Relaxed structures from a DFT study of Cl at the Σ7 (321)[-111] symmetric tilt grain boundary in bcc Mo

They can include metastable forms and reference structures, such as a clean host or a free molecule. Learned potentials proposed many of the starting structures, and made any amorphous part.

A periodic cell (ClMo150), relaxed in r2SCAN with the first 20 atoms held:
151
Lattice="7.2764 6.8065 0 -6.3669 6.8065 0 0 0 25.7458" pbc="T T T"
Mo -0.894 1.156 0.536
Mo -4.533 7.961 0.536
Mo -1.804 7.962 0.536
Mo 0.925 7.962 0.536
Mo 3.654 7.962 0.536
Mo -1.869 3.673 0.943
Mo 0.859 3.672 0.943
Mo 3.588 3.673 0.943
Mo -0.05 10.479 0.943
Mo 2.678 10.479 0.943
Mo 0.036 1.312 23.963
Mo -3.602 8.119 23.963
Mo -0.873 8.119 23.963
Mo 1.855 8.119 23.963
Mo 4.584 8.119 23.963
Mo -2.767 5.698 24.999
Mo -0.039 5.698 24.999
Mo 2.69 5.698 24.999
Mo 5.419 5.698 24.999
Mo 1.78 12.504 24.999
Mo -5.467 6.002 2.03
Mo -2.738 6.003 2.03
Mo -0.007 6.004 2.03
Mo 2.722 6.002 2.03
Mo 5.451 6.001 2.029
Mo -0.012 1.691 2.878
Mo -3.648 8.499 2.878
Mo -0.919 8.499 2.88
Mo 1.807 8.5 2.885
Mo 4.535 8.497 2.884
Mo -3.644 4.08 3.615
Mo -0.912 4.078 3.612
Mo 1.819 4.079 3.613
Mo -1.818 10.886 3.616
Mo 0.907 10.886 3.62
Mo -4.566 6.514 4.514
Mo -1.837 6.516 4.51
Mo 0.893 6.517 4.511
Mo 3.622 6.515 4.513
Mo 6.348 6.512 4.517
Mo -1.84 2.149 5.339
Mo 0.899 2.15 5.333
Mo -2.734 8.959 5.335
Mo -0.014 8.962 5.349
Mo 2.71 8.958 5.35
Mo 0.001 4.573 6.148
Mo -2.737 4.571 6.159
Mo 2.733 4.573 6.153
Mo -0.911 11.378 6.166
Mo 1.814 11.374 6.17
Mo -0.005 0.202 7.015
Mo -3.643 7.014 7.011
Mo -0.914 7.021 7.013
Mo 1.817 7.024 7.022
Mo 4.536 7.013 7.025
Mo -0.915 2.626 7.825
Mo 1.848 2.627 7.826
Mo -1.817 9.444 7.879
Mo 0.904 9.448 7.9
Mo 3.629 9.447 7.896
Mo -1.827 5.06 8.63
Mo 0.924 5.071 8.626
Mo 3.652 5.048 8.666
Mo -4.545 5.052 8.674
Mo 0.004 11.853 8.679
Mo -5.437 7.486 9.518
Mo -2.718 7.523 9.526
Mo -0.005 7.528 9.541
Mo 5.463 7.511 9.536
Mo 2.722 7.506 9.557
Mo 0.079 3.07 10.176
Mo -2.749 3.088 10.417
Mo 2.782 3.093 10.453
Mo -0.895 9.899 10.517
Mo 1.835 9.895 10.511
Mo 1.805 5.539 11.038
Mo -0.937 5.579 11.019
Mo -3.664 5.513 11.082
Mo 4.518 5.515 11.078
Mo 0.88 12.307 11.083
Mo -0.881 1.084 12.116
Mo -4.488 7.939 12.077
Mo -1.787 7.947 12.129
Mo 0.953 7.933 12.125
Mo 3.685 7.948 12.13
Cl -0.424 3.544 12.362
Mo -2.79 5.701 13.429
Mo 2.701 5.667 13.402
Mo 5.424 5.66 13.413
Mo 1.788 12.49 13.416
Mo -0.029 5.74 13.473
Mo -2.714 9.949 13.848
Mo -0.005 9.959 13.85
Mo 2.698 9.961 13.863
Mo -1.969 3.13 14.07
Mo 1.012 3.155 14.147
Mo -1.835 7.62 14.949
Mo 0.885 7.63 14.94
Mo -4.548 7.601 14.957
Mo 3.598 7.591 14.952
Mo 6.329 7.597 14.959
Mo -3.665 5.131 15.816
Mo -0.932 5.138 15.841
Mo 1.816 5.125 15.816
Mo 4.532 5.114 15.794
Mo 0.895 11.934 15.787
Mo -0.93 9.543 16.542
Mo 1.79 9.544 16.546
Mo -0.023 2.722 16.581
Mo 2.741 2.721 16.6
Mo 4.499 9.531 16.583
Mo -0.004 7.105 17.447
Mo 2.721 7.099 17.445
Mo 5.451 7.094 17.442
Mo -5.464 7.102 17.451
Mo -2.733 7.101 17.456
Mo -1.825 4.657 18.291
Mo 0.91 4.656 18.288
Mo 3.64 4.659 18.284
Mo -0.004 11.464 18.273
Mo 2.718 11.465 18.281
Mo -0.922 2.237 19.105
Mo 1.812 2.239 19.105
Mo -1.819 9.045 19.104
Mo 0.898 9.046 19.093
Mo 3.624 9.04 19.096
Mo 4.545 6.598 19.949
Mo 0.905 13.406 19.949
Mo -3.642 6.602 19.952
Mo -0.911 6.601 19.952
Mo 1.814 6.601 19.951
Mo -2.732 4.175 20.818
Mo 0 4.173 20.823
Mo 2.731 4.173 20.819
Mo -0.907 10.979 20.817
Mo 1.818 10.979 20.815
Mo 0.906 1.763 21.594
Mo -2.731 8.569 21.59
Mo -0.003 8.571 21.591
Mo 2.725 8.57 21.586
Mo 5.454 8.569 21.587
Mo -4.556 6.1 22.452
Mo -1.827 6.1 22.453
Mo 0.903 6.101 22.453
Mo 3.632 6.1 22.452
Mo 6.36 6.099 22.451
Mo -0.919 3.725 23.421
Mo 1.81 3.724 23.425
Mo -1.83 10.531 23.422
Mo 0.898 10.53 23.42
Mo 3.626 10.531 23.421

A periodic cell (ClMo150), relaxed in r2SCAN with the first 20 atoms held:
151
Lattice="7.2764 6.8065 0 -6.3669 6.8065 0 0 0 25.7458" pbc="T T T"
Mo -0.894 1.156 0.536
Mo -4.533 7.961 0.536
Mo -1.804 7.962 0.536
Mo 0.925 7.962 0.536
Mo 3.654 7.962 0.536
Mo -1.869 3.673 0.943
Mo 0.859 3.672 0.943
Mo 3.588 3.673 0.943
Mo -0.05 10.479 0.943
Mo 2.678 10.479 0.943
Mo 0.036 1.312 23.963
Mo -3.602 8.119 23.963
Mo -0.873 8.119 23.963
Mo 1.855 8.119 23.963
Mo 4.584 8.119 23.963
Mo -2.767 5.698 24.999
Mo -0.039 5.698 24.999
Mo 2.69 5.698 24.999
Mo 5.419 5.698 24.999
Mo 1.78 12.504 24.999
Mo -5.47 5.979 2.029
Mo -2.74 5.978 2.029
Mo -0.011 5.98 2.029
Mo 2.717 5.979 2.029
Mo 5.445 5.978 2.028
Mo -0.015 1.653 2.886
Mo -3.651 8.458 2.884
Mo -0.923 8.458 2.886
Mo 1.806 8.46 2.885
Mo 4.532 8.46 2.885
Mo -3.646 4.035 3.615
Mo -0.916 4.035 3.613
Mo 1.814 4.035 3.615
Mo -1.825 10.841 3.615
Mo 0.902 10.841 3.615
Mo -4.574 6.457 4.515
Mo -1.844 6.458 4.514
Mo 0.885 6.457 4.514
Mo 3.614 6.456 4.514
Mo 6.343 6.457 4.515
Mo -1.841 2.083 5.348
Mo 0.89 2.083 5.338
Mo -2.748 8.89 5.343
Mo -0.022 8.891 5.345
Mo 2.703 8.892 5.351
Mo -2.745 4.499 6.162
Mo -0.017 4.495 6.157
Mo 2.714 4.494 6.16
Mo -0.923 11.3 6.163
Mo 1.804 11.301 6.169
Mo -0.018 0.114 7.015
Mo -3.652 6.925 7.015
Mo -0.927 6.925 7.019
Mo 1.796 6.925 7.014
Mo 4.527 6.92 7.011
Mo -0.931 2.535 7.851
Mo 1.807 2.535 7.854
Mo -1.826 9.344 7.859
Mo 0.884 9.348 7.877
Mo 3.614 9.34 7.869
Mo -4.565 4.948 8.678
Mo -1.839 4.954 8.674
Mo 0.891 4.953 8.667
Mo 3.627 4.953 8.668
Mo -0.013 11.756 8.682
Mo -5.453 7.385 9.508
Mo -2.728 7.385 9.529
Mo -0.014 7.399 9.537
Mo 2.701 7.399 9.519
Mo 5.446 7.376 9.514
Mo -2.784 2.987 10.391
Mo -0.033 2.974 10.373
Mo 2.77 2.985 10.373
Mo 1.784 9.81 10.45
Mo -0.919 9.801 10.462
Mo -3.67 5.368 11.132
Mo -0.939 5.384 11.117
Mo 1.793 5.381 11.086
Mo 4.503 5.375 11.095
Mo 0.886 12.19 11.126
Mo -0.937 1.025 11.991
Mo 3.594 7.828 11.996
Mo -4.514 7.864 12.026
Mo -1.796 7.875 12.075
Mo 0.906 7.87 12.098
Mo 1.037 3.393 12.754
Mo -2.026 3.287 12.966
Mo 5.396 5.767 13.435
Mo -2.798 5.805 13.474
Mo -0.039 5.823 13.46
Mo 2.702 5.78 13.462
Mo 1.757 12.633 13.463
Mo -2.715 10.006 13.714
Mo -0.017 10.041 13.724
Mo 2.66 10.077 13.664
Cl -0.353 3.325 14.581
Mo 0.918 7.741 14.927
Mo 6.332 7.737 14.928
Mo -4.538 7.781 14.943
Mo -1.837 7.753 14.928
Mo 3.648 7.806 14.853
Mo -3.668 5.233 15.813
Mo 1.846 5.226 15.82
Mo 4.55 5.213 15.78
Mo 0.897 12.015 15.781
Mo -0.958 5.29 15.894
Mo -0.91 9.631 16.513
Mo 1.812 9.636 16.494
Mo 2.763 2.828 16.587
Mo 4.514 9.63 16.586
Mo 0.061 2.793 16.797
Mo -5.436 7.173 17.447
Mo 0.01 7.197 17.44
Mo 2.737 7.168 17.4
Mo 5.461 7.184 17.412
Mo -2.721 7.204 17.454
Mo -1.824 4.738 18.307
Mo 3.665 4.734 18.276
Mo 0.936 4.756 18.31
Mo 0.011 11.54 18.262
Mo 2.728 11.549 18.268
Mo -0.911 2.295 19.135
Mo 1.845 2.3 19.138
Mo -1.803 9.113 19.094
Mo 0.92 9.117 19.072
Mo 3.633 9.116 19.068
Mo -0.903 6.666 19.95
Mo 1.834 6.669 19.939
Mo 4.55 6.662 19.936
Mo 0.912 13.463 19.943
Mo -3.635 6.661 19.954
Mo -2.726 4.216 20.814
Mo 0.015 4.222 20.823
Mo 2.746 4.22 20.819
Mo -0.897 11.025 20.806
Mo 1.828 11.021 20.805
Mo 0.911 1.802 21.599
Mo -2.718 8.61 21.597
Mo 0.006 8.611 21.587
Mo 2.727 8.609 21.587
Mo 5.449 8.609 21.593
Mo -4.552 6.124 22.446
Mo -1.82 6.126 22.45
Mo 0.91 6.127 22.45
Mo 3.639 6.127 22.446
Mo 6.365 6.123 22.444
Mo -0.921 3.739 23.42
Mo 1.812 3.74 23.419
Mo -1.826 10.545 23.417
Mo 0.899 10.544 23.414
Mo 3.627 10.544 23.416

A periodic cell (ClMo150), relaxed in r2SCAN with the first 20 atoms held:
151
Lattice="7.2764 6.8065 0 -6.3669 6.8065 0 0 0 25.7458" pbc="T T T"
Mo -0.894 1.156 0.536
Mo -4.533 7.961 0.536
Mo -1.804 7.962 0.536
Mo 0.925 7.962 0.536
Mo 3.654 7.962 0.536
Mo -1.869 3.673 0.943
Mo 0.859 3.672 0.943
Mo 3.588 3.673 0.943
Mo -0.05 10.479 0.943
Mo 2.678 10.479 0.943
Mo 0.036 1.312 23.963
Mo -3.602 8.119 23.963
Mo -0.873 8.119 23.963
Mo 1.855 8.119 23.963
Mo 4.584 8.119 23.963
Mo -2.767 5.698 24.999
Mo -0.039 5.698 24.999
Mo 2.69 5.698 24.999
Mo 5.419 5.698 24.999
Mo 1.78 12.504 24.999
Mo -5.463 6.001 2.029
Mo -2.737 6.001 2.03
Mo -0.008 6.003 2.03
Mo 2.724 6.004 2.03
Mo 5.452 6.002 2.03
Mo -0.012 1.69 2.885
Mo -3.649 8.497 2.878
Mo -0.918 8.498 2.878
Mo 1.812 8.499 2.88
Mo 4.537 8.5 2.885
Mo -3.638 4.078 3.62
Mo -0.913 4.079 3.615
Mo 1.819 4.077 3.611
Mo -1.817 10.885 3.613
Mo 0.913 10.886 3.616
Mo -4.565 6.511 4.517
Mo -1.836 6.513 4.514
Mo 0.894 6.515 4.51
Mo 3.624 6.516 4.511
Mo 6.353 6.514 4.513
Mo 0.891 2.148 5.339
Mo -2.737 8.955 5.333
Mo -0.003 8.958 5.335
Mo 2.717 8.961 5.349
Mo -1.835 2.151 5.35
Mo 2.733 4.572 6.148
Mo -2.731 4.567 6.17
Mo -0.006 4.57 6.159
Mo -0.903 11.379 6.153
Mo 1.82 11.377 6.166
Mo -0.009 0.205 7.025
Mo -3.641 7.008 7.015
Mo -0.911 7.013 7.011
Mo 1.817 7.02 7.013
Mo 4.548 7.023 7.022
Mo 1.817 2.625 7.825
Mo -1.788 9.432 7.826
Mo -0.916 2.639 7.896
Mo 0.914 9.443 7.879
Mo 3.636 9.447 7.9
Mo 0.904 5.059 8.63
Mo 3.656 5.07 8.626
Mo -4.54 5.046 8.679
Mo -1.813 5.051 8.673
Mo 0.016 11.853 8.665
Mo -5.449 7.51 9.536
Mo -2.706 7.484 9.519
Mo 0.014 7.521 9.526
Mo 2.727 7.526 9.541
Mo 5.454 7.504 9.557
Mo 2.811 3.069 10.176
Mo -0.017 3.087 10.416
Mo -2.71 3.087 10.511
Mo -0.853 9.898 10.452
Mo 1.837 9.898 10.517
Mo 4.537 5.538 11.038
Mo 1.794 5.578 11.019
Mo -3.665 5.499 11.083
Mo -0.933 5.512 11.082
Mo 0.883 12.32 11.078
Mo -0.86 1.141 12.13
Mo -4.517 7.89 12.116
Mo -1.756 7.938 12.077
Mo 0.946 7.947 12.129
Mo 3.685 7.933 12.125
Cl 2.307 3.544 12.362
Mo -2.758 5.684 13.417
Mo -0.059 5.702 13.429
Mo 5.432 5.667 13.402
Mo 1.788 12.466 13.413
Mo 2.702 5.74 13.473
Mo 0.016 9.949 13.849
Mo 2.726 9.959 13.849
Mo -1.848 3.155 13.862
Mo 0.762 3.13 14.07
Mo -2.624 9.96 14.147
Mo 0.895 7.62 14.949
Mo 3.615 7.63 14.939
Mo -4.584 7.597 14.96
Mo -1.818 7.601 14.958
Mo 6.328 7.591 14.952
Mo -3.651 5.127 15.787
Mo -0.934 5.132 15.816
Mo 1.798 5.138 15.841
Mo 4.546 5.125 15.816
Mo 0.896 11.921 15.794
Mo 1.8 9.543 16.542
Mo 4.52 9.544 16.546
Mo -0.048 2.725 16.582
Mo 2.707 2.722 16.581
Mo -0.896 9.527 16.601
Mo -5.463 7.094 17.442
Mo 2.726 7.105 17.447
Mo 5.45 7.099 17.445
Mo -2.734 7.102 17.451
Mo -0.003 7.101 17.456
Mo -1.829 4.659 18.281
Mo 0.904 4.658 18.291
Mo 3.64 4.657 18.288
Mo 0.003 11.466 18.285
Mo 2.726 11.464 18.274
Mo -0.923 2.234 19.096
Mo 1.807 2.237 19.105
Mo -1.825 9.045 19.105
Mo 0.91 9.046 19.104
Mo 3.628 9.046 19.092
Mo -3.642 6.6 19.949
Mo 0.907 13.405 19.949
Mo -0.913 6.602 19.952
Mo 1.818 6.601 19.952
Mo 4.543 6.601 19.951
Mo -2.729 4.173 20.815
Mo -0.002 4.175 20.818
Mo 2.73 4.173 20.823
Mo -0.906 10.979 20.819
Mo 1.822 10.98 20.817
Mo 0.907 1.763 21.587
Mo -2.731 8.57 21.594
Mo -0.002 8.569 21.589
Mo 2.727 8.571 21.591
Mo 5.454 8.57 21.586
Mo -4.554 6.099 22.451
Mo -1.827 6.1 22.452
Mo 0.902 6.1 22.453
Mo 3.632 6.101 22.453
Mo 6.361 6.1 22.452
Mo -0.921 3.724 23.421
Mo 1.81 3.725 23.42
Mo -1.828 10.53 23.424
Mo 0.899 10.531 23.422
Mo 3.628 10.53 23.42

A periodic cell (ClMo149), relaxed in r2SCAN with the first 20 atoms held:
150
Lattice="7.2764 6.8065 0 -6.3669 6.8065 0 0 0 25.7458" pbc="T T T"
Mo -0.894 1.156 0.536
Mo -4.533 7.961 0.536
Mo -1.804 7.962 0.536
Mo 0.925 7.962 0.536
Mo 3.654 7.962 0.536
Mo -1.869 3.673 0.943
Mo 0.859 3.672 0.943
Mo 3.588 3.673 0.943
Mo -0.05 10.479 0.943
Mo 2.678 10.479 0.943
Mo 0.036 1.312 23.963
Mo -3.602 8.119 23.963
Mo -0.873 8.119 23.963
Mo 1.855 8.119 23.963
Mo 4.584 8.119 23.963
Mo -2.767 5.698 24.999
Mo -0.039 5.698 24.999
Mo 2.69 5.698 24.999
Mo 5.419 5.698 24.999
Mo 1.78 12.504 24.999
Mo -5.472 6.01 2.046
Mo -2.743 6.011 2.047
Mo -0.016 6.011 2.044
Mo 2.714 6.011 2.048
Mo 5.44 6.01 2.05
Mo -0.017 1.707 2.899
Mo -3.656 8.512 2.899
Mo -0.928 8.514 2.901
Mo 1.802 8.512 2.898
Mo 4.531 8.514 2.897
Mo -3.645 4.096 3.64
Mo -0.915 4.095 3.637
Mo 1.814 4.095 3.633
Mo -1.828 10.901 3.647
Mo 0.902 10.902 3.644
Mo -4.571 6.536 4.539
Mo -1.844 6.536 4.538
Mo 0.887 6.531 4.545
Mo 3.615 6.535 4.549
Mo 6.341 6.536 4.539
Mo -1.842 2.173 5.378
Mo 0.886 2.183 5.38
Mo -2.753 8.988 5.384
Mo -0.021 8.98 5.378
Mo 2.708 8.98 5.374
Mo -2.735 4.593 6.192
Mo -0.007 4.599 6.194
Mo 2.728 4.602 6.215
Mo -0.924 11.406 6.205
Mo 1.8 11.406 6.199
Mo -0.008 0.244 7.046
Mo -3.65 7.047 7.048
Mo -0.927 7.046 7.051
Mo 1.809 7.041 7.057
Mo 4.534 7.04 7.066
Mo -0.938 2.652 7.939
Mo 1.808 2.679 7.939
Mo -1.829 9.486 7.928
Mo 0.903 9.464 7.917
Mo 3.62 9.48 7.918
Mo -4.545 5.078 8.684
Mo -1.826 5.072 8.698
Mo 0.897 5.072 8.687
Mo 0.015 11.912 8.709
Mo 3.657 5.115 8.752
Mo -0.008 7.548 9.56
Mo -5.467 7.561 9.553
Mo -2.737 7.556 9.563
Mo 2.736 7.59 9.566
Mo 5.449 7.561 9.575
Mo 2.679 3.039 10.547
Mo -0.841 9.902 10.521
Mo 1.818 9.932 10.535
Mo -2.728 3.134 10.553
Mo 0.003 3.132 10.557
Mo -3.703 5.541 11.066
Mo -0.961 5.557 11.077
Mo 1.737 5.575 11.062
Mo 0.873 12.351 11.064
Cl 4.109 4.962 11.251
Mo -0.884 1.134 12.095
Mo -4.529 7.923 12.142
Mo -1.792 7.93 12.145
Mo 0.946 7.942 12.127
Mo 3.667 7.985 12.148
Mo 5.399 5.548 13.254
Mo -2.745 5.616 13.385
Mo -0.01 5.62 13.391
Mo 2.695 5.661 13.414
Mo 1.779 12.431 13.373
Mo -1.78 3.116 13.838
Mo 0.935 3.095 13.84
Mo 0.039 9.907 13.83
Mo 2.787 9.917 13.797
Mo -2.715 9.864 13.943
Mo -4.556 7.55 14.922
Mo -1.805 7.568 14.923
Mo 0.919 7.586 14.907
Mo 3.653 7.57 14.908
Mo 6.348 7.55 14.862
Mo 4.574 5.086 15.714
Mo 0.898 11.893 15.733
Mo -3.634 5.09 15.755
Mo -0.898 5.09 15.763
Mo 1.83 5.093 15.753
Mo 0 2.698 16.503
Mo 2.73 2.699 16.511
Mo -0.903 9.509 16.522
Mo 1.821 9.506 16.505
Mo 4.548 9.506 16.498
Mo -5.448 7.072 17.393
Mo -2.712 7.069 17.412
Mo 0.021 7.069 17.412
Mo 2.751 7.067 17.395
Mo 5.475 7.069 17.387
Mo -1.805 4.632 18.24
Mo 0.924 4.63 18.246
Mo 3.653 4.635 18.238
Mo 0.013 11.443 18.232
Mo 2.739 11.44 18.233
Mo -0.904 2.215 19.055
Mo 1.823 2.215 19.061
Mo -1.813 9.025 19.061
Mo 0.921 9.023 19.06
Mo 3.646 9.023 19.057
Mo -3.63 6.583 19.915
Mo -0.899 6.585 19.92
Mo 1.831 6.585 19.92
Mo 4.559 6.584 19.915
Mo 0.918 13.389 19.916
Mo -2.718 4.16 20.785
Mo 0.012 4.16 20.787
Mo 2.742 4.16 20.787
Mo -0.897 10.966 20.786
Mo 1.831 10.966 20.786
Mo 0.914 1.751 21.567
Mo -2.724 8.558 21.571
Mo 0.005 8.559 21.57
Mo 2.734 8.558 21.569
Mo 5.461 8.557 21.567
Mo -4.548 6.094 22.434
Mo -1.82 6.094 22.435
Mo 0.91 6.094 22.434
Mo 3.639 6.093 22.434
Mo 6.366 6.094 22.433
Mo -0.917 3.721 23.405
Mo 1.811 3.722 23.404
Mo -1.826 10.529 23.403
Mo 0.902 10.528 23.404
Mo 3.631 10.528 23.404

A periodic cell (ClMo149), relaxed in r2SCAN with the first 20 atoms held:
150
Lattice="7.2764 6.8065 0 -6.3669 6.8065 0 0 0 25.7458" pbc="T T T"
Mo -0.894 1.156 0.536
Mo -4.533 7.961 0.536
Mo -1.804 7.962 0.536
Mo 0.925 7.962 0.536
Mo 3.654 7.962 0.536
Mo -1.869 3.673 0.943
Mo 0.859 3.672 0.943
Mo 3.588 3.673 0.943
Mo -0.05 10.479 0.943
Mo 2.678 10.479 0.943
Mo 0.036 1.312 23.963
Mo -3.602 8.119 23.963
Mo -0.873 8.119 23.963
Mo 1.855 8.119 23.963
Mo 4.584 8.119 23.963
Mo -2.767 5.698 24.999
Mo -0.039 5.698 24.999
Mo 2.69 5.698 24.999
Mo 5.419 5.698 24.999
Mo 1.78 12.504 24.999
Mo -5.468 6.005 2.045
Mo -2.74 6.005 2.043
Mo -0.013 6.006 2.046
Mo 2.716 6.006 2.043
Mo 5.445 6.006 2.045
Mo -0.016 1.699 2.898
Mo -3.654 8.507 2.895
Mo -0.927 8.506 2.897
Mo 1.803 8.505 2.897
Mo 4.531 8.506 2.898
Mo -3.643 4.086 3.639
Mo -0.914 4.086 3.64
Mo 1.816 4.086 3.638
Mo -1.824 10.893 3.638
Mo 0.904 10.892 3.639
Mo -4.572 6.523 4.538
Mo -1.842 6.526 4.54
Mo 0.886 6.524 4.536
Mo 3.615 6.525 4.539
Mo 6.343 6.525 4.537
Mo -1.84 2.162 5.374
Mo 0.888 2.161 5.376
Mo -2.749 8.967 5.377
Mo -0.018 8.97 5.373
Mo 2.707 8.97 5.375
Mo -2.739 4.581 6.195
Mo -0.008 4.581 6.193
Mo 2.716 4.583 6.196
Mo -0.921 11.39 6.192
Mo 1.807 11.391 6.193
Mo -3.653 7.025 7.05
Mo -0.015 0.224 7.055
Mo -0.918 7.021 7.05
Mo 1.807 7.026 7.054
Mo 4.536 7.031 7.052
Mo -0.922 2.66 7.93
Mo 1.805 2.654 7.925
Mo -1.826 9.457 7.912
Mo 0.893 9.457 7.918
Mo 3.626 9.458 7.919
Mo -4.552 5.058 8.698
Mo -1.817 5.064 8.702
Mo 0.909 5.069 8.713
Mo 3.634 5.067 8.705
Mo -0.01 11.867 8.706
Mo -5.466 7.527 9.565
Mo -2.729 7.528 9.552
Mo -0.001 7.537 9.564
Mo 2.716 7.538 9.566
Mo 5.449 7.538 9.578
Mo 0.007 3.112 10.542
Mo 2.745 3.093 10.462
Mo -0.905 9.905 10.544
Mo 1.832 9.916 10.538
Mo -2.719 3.097 10.556
Mo -3.673 5.517 11.089
Mo -0.942 5.529 11.088
Mo 4.503 5.546 11.089
Mo 1.823 5.627 11.115
Mo 0.868 12.32 11.086
Mo -0.874 1.122 12.131
Mo -4.527 7.909 12.096
Mo -1.774 7.945 12.143
Mo 0.974 7.978 12.142
Mo 3.704 7.935 12.177
Cl 2.245 4.817 13.318
Mo 5.425 5.644 13.393
Mo -2.735 5.654 13.408
Mo -0.024 5.694 13.399
Mo 1.783 12.447 13.402
Mo -1.799 3.14 13.839
Mo -2.558 9.824 13.758
Mo 0.053 9.942 13.846
Mo 2.769 9.946 13.831
Mo 0.824 2.977 13.913
Mo -4.54 7.582 14.916
Mo -1.796 7.589 14.934
Mo 0.918 7.633 14.909
Mo 3.631 7.583 14.883
Mo 6.338 7.565 14.933
Mo 1.859 5.152 15.726
Mo -3.629 5.104 15.765
Mo -0.908 5.104 15.78
Mo 4.561 5.125 15.759
Mo 0.921 11.912 15.77
Mo -0.003 2.72 16.498
Mo 2.731 2.721 16.516
Mo -0.907 9.518 16.517
Mo 1.818 9.527 16.52
Mo 4.528 9.505 16.498
Mo -5.442 7.089 17.413
Mo -2.716 7.087 17.425
Mo 0.024 7.083 17.409
Mo 2.742 7.082 17.399
Mo 5.471 7.088 17.411
Mo -1.802 4.649 18.246
Mo 0.929 4.649 18.237
Mo 3.647 4.647 18.235
Mo 0.008 11.455 18.239
Mo 2.744 11.45 18.246
Mo -0.909 2.234 19.061
Mo 1.821 2.235 19.061
Mo -1.812 9.037 19.063
Mo 0.915 9.033 19.067
Mo 3.644 9.033 19.062
Mo -3.631 6.596 19.924
Mo -0.898 6.589 19.922
Mo 1.833 6.594 19.916
Mo 4.555 6.593 19.923
Mo 0.917 13.401 19.92
Mo -2.72 4.168 20.793
Mo 0.011 4.167 20.794
Mo 2.737 4.167 20.788
Mo -0.9 10.973 20.787
Mo 1.83 10.975 20.79
Mo 0.911 1.758 21.572
Mo -2.726 8.565 21.57
Mo 0.005 8.565 21.571
Mo 2.731 8.565 21.571
Mo 5.461 8.563 21.569
Mo -4.55 6.097 22.437
Mo -1.82 6.098 22.437
Mo 0.906 6.096 22.437
Mo 3.635 6.097 22.433
Mo 6.365 6.097 22.437
Mo -0.915 3.723 23.404
Mo 1.813 3.725 23.405
Mo -1.828 10.53 23.407
Mo 0.9 10.531 23.407
Mo 3.63 10.529 23.404
